Relaxed structures: Fm-3m KF(100) on Aem2 Bi2TeO5(100)

3 cells of KF(100) on 1 of Bi2TeO5(100), with [001] along [001]; the film is strained by +4.1% and +3.9% in the plane and −1.3% along its normal. The learned potential PET-MAD placed the film on the substrate, for up to three pairs of terminations. DFT then relaxed up to 6 Å on each side of the interface, with the rest of the substrate held and the rest of the film rigid, and the same atoms of each slab alone.

The interface (16 Bi, 21 F, 21 K, 40 O and 8 Te atoms), relaxed in r2SCAN+rVV10:
106
Lattice="5.4944 0 0 2.7472 8.2197 0 0 0 53.76" pbc="T T F"
O 1.599 2.393 7.231
O 7.108 5.812 7.233
Bi 5.737 4.11 7.814
Te 2.973 1.324 7.928
Te 2.977 6.899 7.926
O 4.063 2.601 8.769
O 4.079 5.635 8.772
O 2.122 0.672 9.46
O 7.615 7.555 9.453
O 6.392 4.103 9.752
Bi 2.832 4.109 10.791
Bi 5.724 1.394 10.916
Bi 5.723 6.827 10.917
O 1.771 2.643 11.968
O 7.265 5.577 11.968
O 1.351 0 12.178
O 4.098 0 12.178
O 4.518 2.643 12.387
O 4.518 5.577 12.387
Bi 2.979 1.397 13.44
Bi 2.979 6.823 13.44
Bi 5.573 4.11 13.566
O 3.633 4.11 14.587
O 4.872 0.735 14.909
O 4.872 7.485 14.909
O 1.323 2.611 15.589
O 6.817 5.608 15.589
Te 5.772 1.31 16.433
Te 5.772 6.91 16.433
Bi 2.903 4.11 16.516
O 4.426 2.386 17.181
O 4.426 5.833 17.181
O 1.679 2.386 18.696
O 7.174 5.833 18.696
Te 3.025 1.31 19.443
Bi 5.65 4.11 19.361
Te 3.025 6.91 19.443
O 4.07 2.611 20.287
O 4.07 5.608 20.287
O 2.125 0.735 20.968
O 7.62 7.485 20.968
O 6.38 4.11 21.29
Bi 2.825 4.11 22.311
Bi 5.727 1.397 22.436
Bi 5.727 6.823 22.436
O 1.771 2.643 23.489
O 7.265 5.577 23.489
O 1.351 0 23.699
O 4.098 0 23.699
O 4.524 2.656 23.911
O 4.523 5.562 23.908
Bi 2.979 1.393 24.957
Bi 2.979 6.826 24.958
Bi 5.553 4.111 25.091
O 3.648 4.111 26.119
O 4.926 0.779 26.36
O 4.929 7.433 26.355
O 1.449 2.509 27.253
O 6.955 5.721 27.261
Te 5.755 1.258 27.962
Te 5.755 6.966 27.962
Bi 3.024 4.111 28.082
O 4.471 2.426 28.661
O 4.477 5.79 28.661
K 5.864 4.116 30.771
F 0.693 1.34 30.865
K 3.346 1.386 30.91
F 3.115 4.114 30.913
K 3.346 6.84 30.908
F 6.188 6.887 30.865
F 5.993 4.116 33.438
K 0.586 1.386 33.465
F 3.337 1.374 33.493
K 3.258 4.114 33.478
K 6.08 6.844 33.466
F 3.337 6.857 33.492
F 0.562 1.38 36.082
K 3.309 1.38 36.082
F 3.309 4.12 36.082
K 6.056 4.12 36.082
K 3.309 6.86 36.082
F 6.056 6.86 36.082
K 0.562 1.38 38.686
F 3.309 1.38 38.686
K 3.309 4.12 38.686
F 6.056 4.12 38.686
F 3.309 6.86 38.686
K 6.056 6.86 38.686
F 0.562 1.38 41.291
K 3.309 1.38 41.291
F 3.309 4.12 41.291
K 6.056 4.12 41.291
K 3.309 6.86 41.291
F 6.056 6.86 41.291
K 0.572 1.388 43.901
F 3.305 1.381 43.914
K 3.319 4.128 43.901
F 6.052 4.121 43.914
F 3.305 6.861 43.914
K 6.066 6.867 43.901
F 0.56 1.377 46.491
K 3.309 1.38 46.51
F 3.307 4.117 46.491
K 6.056 4.12 46.51
K 3.309 6.859 46.51
F 6.054 6.857 46.491

The strained slab of Fm-3m KF(100) alone (21 F and 21 K atoms), relaxed in r2SCAN+rVV10:
42
Lattice="5.4944 0 0 2.7472 8.2197 0 0 0 28.8" pbc="T T F"
F 0.569 1.381 6.594
K 3.312 1.379 6.571
F 3.317 4.116 6.594
K 6.068 4.121 6.571
K 3.332 6.862 6.581
F 6.076 6.857 6.591
K 0.573 1.383 9.189
F 3.314 1.375 9.175
K 3.326 4.113 9.189
F 6.07 4.118 9.18
F 3.327 6.857 9.179
K 6.076 6.86 9.192
F 0.573 1.384 11.802
K 3.321 1.384 11.802
F 3.321 4.124 11.802
K 6.068 4.124 11.802
K 3.321 6.864 11.802
F 6.068 6.864 11.802
K 0.573 1.384 14.406
F 3.321 1.384 14.406
K 3.321 4.124 14.406
F 6.068 4.124 14.406
F 3.321 6.864 14.406
K 6.068 6.864 14.406
F 0.573 1.384 17.01
K 3.321 1.384 17.01
F 3.321 4.124 17.01
K 6.068 4.124 17.01
K 3.321 6.864 17.01
F 6.068 6.864 17.01
K 0.583 1.392 19.621
F 3.316 1.385 19.634
K 3.33 4.132 19.621
F 6.064 4.125 19.634
F 3.316 6.865 19.634
K 6.078 6.872 19.621
F 0.571 1.381 22.211
K 3.32 1.384 22.229
F 3.318 4.121 22.211
K 6.067 4.124 22.229
K 3.32 6.864 22.229
F 6.066 6.861 22.211
